Relaxed surfaces of Li2Ag4Te3 (P2/c)

Miller indices refer to the conventional cell with roughly a = 11.7 Å, b = 4.6 Å, c = 8.0 Å, beta = 90.5°. A slab's termination, or an adsorbate's site, needn't be the most stable one. Unless it was free, the lattice is the bulk crystal's, which may come from another functional.

A (100) slab (8 Ag, 4 Li and 6 Te atoms), relaxed in r2SCAN+D4:
18
Lattice="4.6631 0 0 0 7.9641 0 0 0 23.7491" pbc="T T F"
Li 1.149 3.118 7.565
Li 3.514 7.1 7.565
Te 1.182 0.45 7.859
Te 3.481 4.432 7.859
Ag 3.517 1.777 9.055
Ag 1.146 5.759 9.055
Ag 0.653 0.195 10.71
Ag 4.011 4.177 10.71
Te 3.097 1.646 11.875
Te 1.566 5.628 11.875
Ag 0.653 3.097 13.039
Ag 4.011 7.079 13.039
Ag 3.517 1.515 14.694
Ag 1.146 5.497 14.694
Te 1.182 2.841 15.89
Te 3.481 6.823 15.89
Li 1.149 0.174 16.184
Li 3.514 4.156 16.184

A (111) slab (24 Ag, 12 Li and 18 Te atoms), relaxed in r2SCAN+D4 with the first 18 atoms held:
54
Lattice="9.2288 0 0 2.0582 12.1874 0 0 0 24.4259" pbc="T T F"
Ag 2.325 11.064 10.978
Li 6.708 2.597 11.151
Li 2.026 2.557 11.259
Ag 4.479 6.74 11.25
Ag 9.001 6.685 11.398
Ag 6.425 10.761 11.803
Te 9.086 9.535 11.886
Te 4.395 1.444 12.162
Te 2.15 5.239 12.154
Te 8.941 1.404 12.272
Te 6.696 5.198 12.264
Te 4.063 9.295 12.54
Ag 6.725 8.069 12.623
Ag 4.149 12.144 13.028
Li 9.065 4.085 13.167
Ag 8.671 12.09 13.176
Li 4.383 4.046 13.275
Ag 1.595 7.766 13.448
Li 4.391 3.955 7.637
Li 9.079 4.002 7.578
Te 6.463 10.793 7.998
Te 1.999 10.881 7.994
Te 6.756 2.854 8.311
Ag 6.759 0.053 8.405
Te 2.107 2.783 8.411
Te 4.373 6.586 8.378
Ag 6.684 8.037 8.387
Te 9.048 6.592 8.477
Ag 2.182 8.213 8.644
Ag 8.919 9.529 9.027
Ag 4.238 12.172 8.956
Ag 4.51 1.442 9.359
Li 2.113 5.358 9.449
Ag 9.007 1.431 9.455
Li 6.718 5.388 9.499
Ag 4.635 9.461 9.791
Ag 8.515 9.369 14.635
Li 4.374 1.255 14.927
Li 8.978 1.284 14.977
Ag 2.085 5.212 14.971
Ag 6.581 5.201 15.066
Ag 4.23 9.301 15.398
Ag 8.911 6.658 15.47
Ag 10.967 10.617 15.781
Te 2.043 0.05 15.949
Te 6.718 0.056 16.048
Te 8.984 3.859 16.015
Ag 4.332 6.59 16.021
Ag 6.466 10.793 16.039
Te 4.335 3.789 16.115
Te 1.922 7.949 16.432
Te 6.686 8.037 16.427
Li 2.012 2.641 16.848
Li 6.7 2.688 16.789

A (10-1) slab (16 Ag, 8 Li and 12 Te atoms), relaxed in r2SCAN+D4 with the first 14 atoms held:
36
Lattice="4.6631 0 0 0 13.746 0 0 0 27.6714" pbc="T T F"
Li 1.099 6.349 11.642
Ag 4.007 13.121 11.656
Te 3.43 5.009 12.33
Ag 3.589 10.382 12.664
Ag 1.074 3.364 12.82
Te 1.234 8.737 13.154
Ag 0.656 0.625 13.829
Li 3.564 7.397 13.843
Te 3.093 12.643 14.399
Li 3.564 4.142 14.956
Ag 0.656 10.914 14.97
Te 1.234 2.802 15.645
Ag 1.074 8.175 15.979
Ag 3.589 1.157 16.135
Te 3.738 3.169 7.481
Ag 1.384 4.742 8.013
Li 3.681 8.511 8.394
Ag 1.434 2.073 8.71
Te 1.34 7.303 8.964
Ag 3.688 5.553 9.446
Te 3.764 10.915 9.721
Ag 1.465 12.373 9.998
Ag 3.963 2.881 10.383
Li 1.403 9.55 10.56
Te 1.703 1.089 11.23
Te 3.458 6.498 16.44
Ag 3.404 9.295 17.067
Ag 3.733 12.114 17.08
Li 1.148 5.161 17.294
Te 1.091 10.283 18.135
Li 1.283 2.163 18.369
Ag 1.371 13.002 18.466
Te 3.649 0.645 19.015
Ag 3.529 5.377 18.954
Te 1.202 4.409 20.045
Li 3.544 2.991 20.437
